Relaxed structures: P4mm BaTiO3(110) on Cmce BaB2Se6(001)

2 cells of BaTiO3(110) on 1 of BaB2Se6(001), with [1-1-1] along [1-10]; the film is strained by +0.3% and −4.7% in the plane and +2.6% along its normal. The learned potential PET-MAD placed the film on the substrate, for up to three pairs of terminations. DFT then relaxed up to 6 Å on each side of the interface, with the rest of the substrate held and the rest of the film rigid, and the same atoms of each slab alone.

The interface (8 B, 18 Ba, 42 O, 24 Se and 14 Ti atoms), relaxed in r2SCAN+rVV10:
106
Lattice="6.8294 0 0 2.4918 6.3585 0 0 0 53.76" pbc="T T F"
Se 4.136 3.942 6.967
Se 3.715 0.757 7.332
Se 7.254 3.172 7.326
B 3.567 2.516 8.335
B 5.671 3.95 8.334
Ba 6.807 0.021 8.701
Se 1.799 2.913 9.255
Se 5.94 5.74 9.259
Se 4.979 2.708 9.862
Se 2.931 5.715 12.093
Se 1.148 2.506 12.557
Se 6.569 6.204 12.557
B 1.059 0.723 13.531
Ba 4.661 3.179 13.531
B 8.262 5.636 13.531
Se 2.752 0.155 14.505
Se 8.173 3.853 14.505
Se 6.39 0.644 14.97
Se 4.221 3.823 17.242
Se 3.512 0.673 17.706
Se 7.413 3.334 17.706
Ba 0 0 18.681
B 3.601 2.457 18.681
B 5.72 3.902 18.681
Se 1.909 3.025 19.655
Se 5.809 5.685 19.655
Se 5.1 2.535 20.119
Se 3.024 5.689 22.466
Se 1.241 2.602 22.861
Se 6.803 6.355 22.922
B 1.171 0.795 23.779
B 8.4 5.679 23.939
Ba 4.421 3.079 24.32
Se 2.811 0.109 24.765
Se 8.023 3.89 24.865
Se 6.644 0.713 25.311
O 3.83 2.621 26.881
O 7.901 5.381 27.275
Ba 3.32 0.071 28.149
Ba 1.264 3.037 28.133
O 3.662 4.896 28.307
O 5.859 1.614 28.359
Ti 4.557 3.109 28.404
Ti 9.053 6.165 28.364
O 5.935 4.05 29.622
O 3.482 2.396 29.673
O 1.223 0.832 29.771
O 8.213 5.584 29.869
Ti 6.901 4.705 31.134
O 3.457 0.027 31.158
Ti 2.2 1.501 31.167
Ba 5.713 1.569 31.198
O 1.282 3.2 31.167
Ba 3.548 4.747 31.2
O 5.852 3.988 32.529
O 1.187 0.801 32.573
O 3.529 2.402 32.653
O 8.18 5.574 32.667
Ba 8.026 3.151 34.05
Ba 5.857 6.33 34.05
O 5.804 1.611 34.05
Ti 4.531 3.116 34.051
O 3.636 4.79 34.05
Ti 9.191 6.295 34.051
O 1.2 0.808 35.537
O 3.531 2.397 35.45
O 5.861 3.988 35.537
O 8.191 5.576 35.45
O 3.474 0.021 36.935
Ti 2.201 1.526 36.935
Ba 5.695 1.561 36.935
O 1.306 3.2 36.935
Ba 3.527 4.741 36.935
Ti 6.861 4.706 36.935
O 1.201 0.807 38.335
O 5.861 3.986 38.335
O 3.531 2.398 38.422
O 8.191 5.577 38.422
O 5.804 1.611 39.82
Ti 4.531 3.116 39.82
Ba 8.026 3.151 39.819
O 3.636 4.79 39.82
Ba 5.857 6.33 39.819
Ti 9.191 6.295 39.82
O 3.531 2.397 41.22
O 8.191 5.576 41.22
O 1.2 0.808 41.306
O 5.861 3.988 41.306
O 3.458 0.019 42.712
Ti 2.206 1.509 42.725
Ba 5.71 1.564 42.667
O 1.29 3.199 42.712
Ba 3.541 4.743 42.667
Ti 6.867 4.688 42.725
O 3.518 2.393 44.107
O 8.179 5.572 44.107
O 1.238 0.836 44.155
O 5.898 4.016 44.155
Ti 4.443 3.028 45.526
Ti 9.104 6.208 45.526
O 5.881 1.676 45.646
O 3.712 4.855 45.646
Ba 8.037 3.149 45.697
Ba 5.868 6.328 45.697
O 3.448 2.346 46.778
O 8.108 5.526 46.778

The strained slab of P4mm BaTiO3(110) alone (14 Ba, 42 O and 14 Ti atoms), relaxed in r2SCAN+rVV10:
70
Lattice="6.8294 0 0 2.4918 6.3585 0 0 0 33.6" pbc="T T F"
O 3.432 2.328 6.97
O 8.093 5.507 6.97
O 5.869 1.66 8.102
Ba 8.033 3.137 8.052
O 3.7 4.84 8.102
Ba 5.864 6.316 8.053
Ti 4.438 3.014 8.211
Ti 9.098 6.193 8.211
O 1.228 0.824 9.577
O 3.511 2.381 9.636
O 5.889 4.003 9.577
O 8.171 5.56 9.636
O 3.448 0.007 11.022
Ti 2.204 1.491 11.014
O 1.279 3.187 11.022
Ti 6.864 4.67 11.014
Ba 5.705 1.55 11.056
Ba 3.536 4.729 11.056
O 1.181 0.788 12.416
O 5.842 3.968 12.416
O 3.518 2.383 12.523
O 8.179 5.562 12.523
O 5.798 1.595 13.913
Ti 4.524 3.1 13.914
Ba 8.019 3.135 13.913
O 3.629 4.774 13.913
Ba 5.85 6.315 13.913
Ti 9.185 6.279 13.914
O 3.524 2.381 15.314
O 8.185 5.56 15.314
O 1.193 0.793 15.4
O 5.854 3.972 15.4
O 3.467 0.005 16.798
Ti 2.194 1.511 16.799
Ba 5.689 1.546 16.798
O 1.299 3.185 16.798
Ba 3.52 4.725 16.798
Ti 6.854 4.69 16.799
O 1.194 0.791 18.198
O 5.854 3.971 18.198
O 3.524 2.382 18.285
O 8.184 5.561 18.285
O 5.798 1.595 19.683
Ti 4.524 3.1 19.683
Ba 8.019 3.135 19.682
O 3.629 4.774 19.683
Ba 5.85 6.315 19.682
Ti 9.185 6.279 19.683
O 3.524 2.381 21.083
O 8.185 5.56 21.083
O 1.193 0.793 21.17
O 5.854 3.972 21.17
Ba 5.703 1.548 22.53
Ba 3.534 4.727 22.53
O 3.451 0.003 22.575
Ti 2.199 1.493 22.588
O 1.283 3.183 22.575
Ti 6.86 4.673 22.588
O 1.231 0.821 24.018
O 3.511 2.377 23.97
O 5.891 4 24.018
O 8.172 5.556 23.97
Ti 4.436 3.013 25.39
Ti 9.097 6.192 25.39
O 5.874 1.66 25.509
O 3.705 4.839 25.509
Ba 8.03 3.133 25.561
Ba 5.861 6.312 25.561
O 3.441 2.33 26.641
O 8.102 5.51 26.641
